Relaxed surfaces of DySc2K3O6 (C2/m)

Miller indices refer to the conventional cell with roughly a = 5.7 Å, b = 9.9 Å, c = 6.4 Å, beta = 107.4°. A slab's termination, or an adsorbate's site, needn't be the most stable one. Unless it was free, the lattice is the bulk crystal's, which may come from another functional.

A (131) slab (5 Dy, 15 K, 30 O and 10 Sc atoms), relaxed in r2SCAN:
60
Lattice="7.9453 0 0 -3.8404 8.998 0 0 0 25.7986" pbc="T T F"
K 2.749 4.177 7.713
K 4.192 7.169 7.712
K 1.479 1.114 7.825
O 4.132 1.612 7.905
O 5.586 4.822 7.908
O -1.002 7.704 8.028
Dy 6.093 2.656 8.135
O 1.494 6.562 8.215
O 6.737 0.46 8.326
O 0.227 3.608 8.317
Sc -0.52 5.702 8.262
Sc 0.839 8.646 8.262
O 6.243 2.588 10.285
O -0.411 5.557 10.276
O 1.005 8.663 10.28
Sc 6.878 0.488 10.449
Sc 0.302 3.482 10.446
K 3.513 2.019 10.465
K 4.884 5.025 10.468
Dy 1.69 6.476 10.47
K -1.709 8.022 10.503
O 0.849 1.422 10.611
O 2.255 4.314 10.719
O 3.688 7.469 10.735
O 6.851 0.424 12.63
O 0.335 3.546 12.618
O 1.739 6.452 12.741
Dy 0.946 1.379 12.899
K 5.587 2.882 12.867
Sc 2.313 4.369 12.896
K -0.975 5.878 12.899
Sc 3.683 7.387 12.902
K 0.409 8.875 12.931
O 4.258 5.305 13.057
O 2.985 2.335 13.169
O -2.285 8.211 13.181
O 2.309 4.287 15.064
O 3.742 7.443 15.08
O 1.042 1.337 15.187
K 6.324 0.739 15.333
Sc 2.959 2.271 15.35
K -0.24 3.735 15.296
Dy 4.306 5.281 15.329
K 1.112 6.732 15.33
Sc -2.251 8.275 15.353
O 3.593 0.17 15.514
O 4.992 3.094 15.519
O -1.538 6.2 15.523
O 3.1 2.299 17.473
Sc 5.157 3.111 17.537
Sc -1.429 6.055 17.537
O -2.176 8.149 17.481
O 4.502 5.195 17.584
Dy 3.744 0.103 17.664
O -0.947 4.052 17.771
O 5.704 1.147 17.893
O 0.41 6.935 17.89
K 0.413 1.644 17.973
K 1.804 4.588 18.086
K 3.248 7.58 18.086

A (10-1) slab (5 Dy, 15 K, 30 O and 10 Sc atoms), relaxed in r2SCAN:
60
Lattice="7.2295 0 0 0 9.8902 0 0 0 25.7975" pbc="T T F"
K 3.558 3.307 7.705
K 3.558 6.583 7.705
K 3.544 0 7.843
O 5.806 1.76 7.907
O 5.806 8.13 7.907
O 5.836 4.945 8.02
Dy 7.162 0 8.139
O 1.35 4.945 8.21
O 1.434 1.726 8.32
Sc 7.116 3.326 8.256
Sc 7.116 6.564 8.256
O 1.434 8.164 8.32
O 0.095 0 10.291
O 0.04 3.239 10.272
O 0.04 6.651 10.272
Sc 1.547 1.649 10.448
Sc 1.547 8.241 10.448
K 5.079 1.659 10.47
Dy 1.572 4.945 10.464
K 5.065 4.945 10.495
K 5.079 8.231 10.47
O 2.905 0 10.606
O 2.977 3.211 10.73
O 2.977 6.679 10.73
O 1.55 1.715 12.625
O 1.55 8.175 12.625
O 1.624 4.945 12.734
Dy 3.008 0 12.899
K 6.622 0 12.899
Sc 3.008 3.288 12.899
K 6.622 3.291 12.899
Sc 3.008 6.602 12.899
K 6.622 6.599 12.899
O 4.391 4.945 13.063
O 4.465 1.715 13.173
O 4.465 8.175 13.173
O 3.038 3.211 15.067
O 3.038 6.679 15.067
O 3.11 0 15.191
Sc 4.468 1.649 15.349
K 0.937 1.659 15.327
K 0.95 4.945 15.303
Dy 4.443 4.945 15.334
K 0.937 8.231 15.327
Sc 4.468 8.241 15.349
O 5.92 0 15.507
O 5.975 3.239 15.525
O 5.975 6.651 15.525
O 4.582 1.726 17.477
Sc 6.128 3.326 17.541
Sc 6.128 6.564 17.541
O 4.582 8.164 17.477
O 4.666 4.945 17.587
Dy 6.082 0 17.658
O 0.18 4.945 17.778
O 0.209 1.76 17.89
O 0.209 8.13 17.89
K 2.471 0 17.955
K 2.457 3.307 18.092
K 2.457 6.583 18.092

A (001) slab (4 Dy, 12 K, 24 O and 8 Sc atoms), relaxed in r2SCAN:
48
Lattice="5.7101 0 0 0 9.8902 0 0 0 27.8508" pbc="T T F"
K 3.894 3.15 8.025
K 3.894 6.74 8.025
K 1.762 0 8.059
O 2.784 1.705 9.728
O 3.033 4.945 9.724
O 2.784 8.185 9.728
O 0.107 0 9.792
O 5.62 3.187 9.787
O 5.62 6.703 9.787
Dy 0.978 4.945 10.651
Dy 3.821 0 10.809
Sc 0.947 1.665 10.843
Sc 0.947 8.225 10.843
Sc 3.823 3.308 10.987
Sc 3.823 6.582 10.987
O 1.944 3.256 11.938
O 1.944 6.634 11.938
O 1.832 0 11.959
O 4.781 1.718 11.996
O 4.707 4.945 11.986
O 4.781 8.172 11.996
K 0.018 0 13.904
K 2.816 1.628 13.934
K 0.042 3.317 13.917
K 2.84 4.945 13.947
K 0.042 6.573 13.917
K 2.816 8.262 13.934
O 3.861 0 15.864
O 0.915 1.689 15.913
O 3.787 3.227 15.855
O 1.026 4.945 15.892
O 3.787 6.663 15.855
O 0.915 8.201 15.913
Sc 4.745 1.637 16.863
Sc 4.745 8.253 16.863
Sc 1.911 3.28 17.007
Dy 4.748 4.945 17.042
Sc 1.911 6.61 17.007
Dy 1.88 0 17.199
O 5.535 0 18.127
O 2.949 1.758 18.064
O 0.074 3.24 18.122
O 2.752 4.945 18.059
O 0.074 6.65 18.122
O 2.949 8.132 18.064
K 4.674 1.795 19.826
K 1.096 4.945 19.791
K 4.674 8.096 19.826

A (131) slab (8 Dy, 24 K, 48 O and 16 Sc atoms), relaxed in r2SCAN with the first 30 atoms held:
96
Lattice="7.9453 0 0 -3.8404 8.998 0 0 0 33.0802" pbc="T T F"
O 4.266 5.3 13.055
O 2.99 2.34 13.164
O -2.28 8.203 13.164
O 2.322 4.294 15.062
O 3.751 7.428 15.062
O 1.046 1.333 15.171
K 6.286 0.755 15.326
Sc 2.998 2.255 15.327
K -0.283 3.758 15.336
Dy 4.366 5.254 15.326
K 1.069 6.751 15.317
Sc -2.212 8.254 15.326
O 3.581 0.177 15.482
O 4.981 3.08 15.591
O -1.536 6.215 15.591
O 3.066 2.306 17.489
O -2.203 8.169 17.489
O 4.466 5.209 17.598
K 0.384 1.628 17.744
Dy 3.681 0.132 17.754
Sc 5.049 3.131 17.753
K 1.761 4.631 17.754
Sc -1.527 6.13 17.754
K 3.137 7.633 17.764
O -0.944 4.053 17.91
O 5.725 1.092 18.019
O 0.456 6.956 18.018
O 5.057 3.046 19.916
O -1.459 6.181 19.917
O 3.781 0.086 20.025
K 2.746 4.178 7.707
K 4.19 7.17 7.703
K 1.476 1.116 7.826
O 4.131 1.613 7.906
O 5.584 4.823 7.906
O -1.003 7.705 8.023
Dy 6.092 2.657 8.136
O 1.494 6.561 8.214
O 6.736 0.46 8.324
O 0.226 3.61 8.32
Sc -0.522 5.703 8.262
Sc 0.838 8.646 8.26
O 6.24 2.59 10.287
O -0.415 5.56 10.277
O 1.002 8.663 10.276
Sc 6.878 0.487 10.449
Sc 0.3 3.484 10.448
K 3.507 2.025 10.463
K 4.878 5.027 10.468
Dy 1.689 6.476 10.47
K -1.716 8.023 10.498
O 0.846 1.425 10.609
O 2.248 4.316 10.723
O 3.683 7.471 10.734
O 6.849 0.426 12.636
O 0.329 3.548 12.633
O 1.734 6.453 12.747
Dy 0.943 1.381 12.904
K 5.59 2.879 12.86
Sc 2.312 4.374 12.909
K -0.971 5.877 12.891
Sc 3.683 7.382 12.911
K 0.405 8.878 12.901
Sc 5.735 1.012 20.171
K 2.457 2.507 20.22
Dy -0.841 4.005 20.176
K 3.802 5.506 20.179
Sc 0.524 7.002 20.169
K -2.767 8.507 20.189
O 2.473 7.931 20.333
O -0.228 1.838 20.447
O 1.198 4.96 20.444
O 0.524 6.913 22.347
O 5.799 1.07 22.357
O -0.744 3.961 22.471
K 3.169 0.359 22.612
Sc -0.199 1.902 22.632
K 4.54 3.361 22.617
Sc 1.169 4.899 22.632
K -2.022 6.361 22.583
Dy 2.517 7.908 22.611
O 1.807 2.796 22.794
O 3.204 5.721 22.804
O -3.324 8.824 22.803
O -0.124 1.776 24.76
O 1.311 4.926 24.756
Sc 3.369 5.738 24.82
Sc -3.217 8.681 24.818
Dy 1.955 2.729 24.944
O 2.713 7.823 24.866
O -2.736 6.679 25.057
O 2.463 0.563 25.174
O 3.916 3.773 25.174
K -1.375 4.27 25.254
K 5.301 1.208 25.373
K 0.016 7.214 25.377

A (10-1) slab (8 Dy, 24 K, 48 O and 16 Sc atoms), relaxed in r2SCAN with the first 30 atoms held:
96
Lattice="7.2295 0 0 0 9.8902 0 0 0 33.0783" pbc="T T F"
O 4.402 4.945 13.054
O 4.468 1.722 13.164
O 4.468 8.168 13.164
O 3.05 3.223 15.061
O 3.05 6.667 15.061
O 3.117 0 15.171
Sc 4.511 1.648 15.326
K 0.897 1.662 15.326
K 0.897 4.945 15.326
Dy 4.511 4.945 15.326
K 0.897 8.229 15.326
Sc 4.511 8.242 15.326
O 5.905 0 15.48
O 5.972 3.223 15.591
O 5.972 6.667 15.591
O 4.554 1.722 17.488
O 4.554 8.168 17.488
O 4.621 4.945 17.598
K 2.4 0 17.753
Dy 6.015 0 17.753
K 2.4 3.283 17.753
Sc 6.015 3.297 17.753
K 2.4 6.607 17.753
Sc 6.015 6.593 17.753
O 0.18 4.945 17.907
O 0.246 1.722 18.018
O 0.246 8.168 18.018
O 6.058 3.223 19.915
O 6.058 6.667 19.915
O 6.125 0 20.025
K 3.555 3.308 7.701
K 3.555 6.583 7.701
K 3.539 0 7.843
O 5.805 1.76 7.908
O 5.805 8.13 7.908
O 5.836 4.945 8.016
Dy 7.16 0 8.139
O 1.351 4.945 8.215
O 1.433 1.727 8.321
Sc 7.115 3.326 8.257
Sc 7.115 6.564 8.257
O 1.433 8.163 8.321
O 0.093 0 10.289
O 0.036 3.239 10.273
O 0.036 6.651 10.273
Sc 1.547 1.65 10.448
Sc 1.547 8.241 10.448
K 5.071 1.662 10.467
Dy 1.569 4.945 10.467
K 5.059 4.945 10.492
K 5.071 8.228 10.467
O 2.902 0 10.602
O 2.971 3.212 10.732
O 2.971 6.678 10.732
O 1.546 1.714 12.633
O 1.546 8.176 12.633
O 1.617 4.945 12.748
Dy 3.006 0 12.902
K 6.619 0 12.874
Sc 3.006 3.293 12.91
K 6.625 3.287 12.89
Sc 3.006 6.597 12.91
K 6.625 6.603 12.89
Sc 0.291 1.652 20.168
K 3.901 1.658 20.189
Dy 0.291 4.945 20.176
K 3.907 4.945 20.205
Sc 0.291 8.238 20.168
K 3.901 8.232 20.189
O 1.68 0 20.33
O 1.751 3.231 20.446
O 1.751 6.659 20.446
O 0.326 1.733 22.346
O 0.326 8.157 22.346
O 0.395 4.945 22.476
Dy 1.728 0 22.611
K 5.467 0 22.586
Sc 1.75 3.296 22.63
K 5.455 3.283 22.611
Sc 1.75 6.595 22.63
K 5.455 6.607 22.611
O 3.261 1.706 22.805
O 3.204 4.945 22.789
O 3.261 8.185 22.805
Sc 3.411 1.619 24.821
O 1.864 3.218 24.757
O 1.864 6.672 24.757
Sc 3.411 8.271 24.821
O 1.946 0 24.863
Dy 3.366 4.945 24.939
O 4.69 0 25.062
O 4.721 3.185 25.17
K 6.987 4.945 25.235
O 4.721 6.705 25.17
K 6.972 1.638 25.378
K 6.972 8.253 25.378
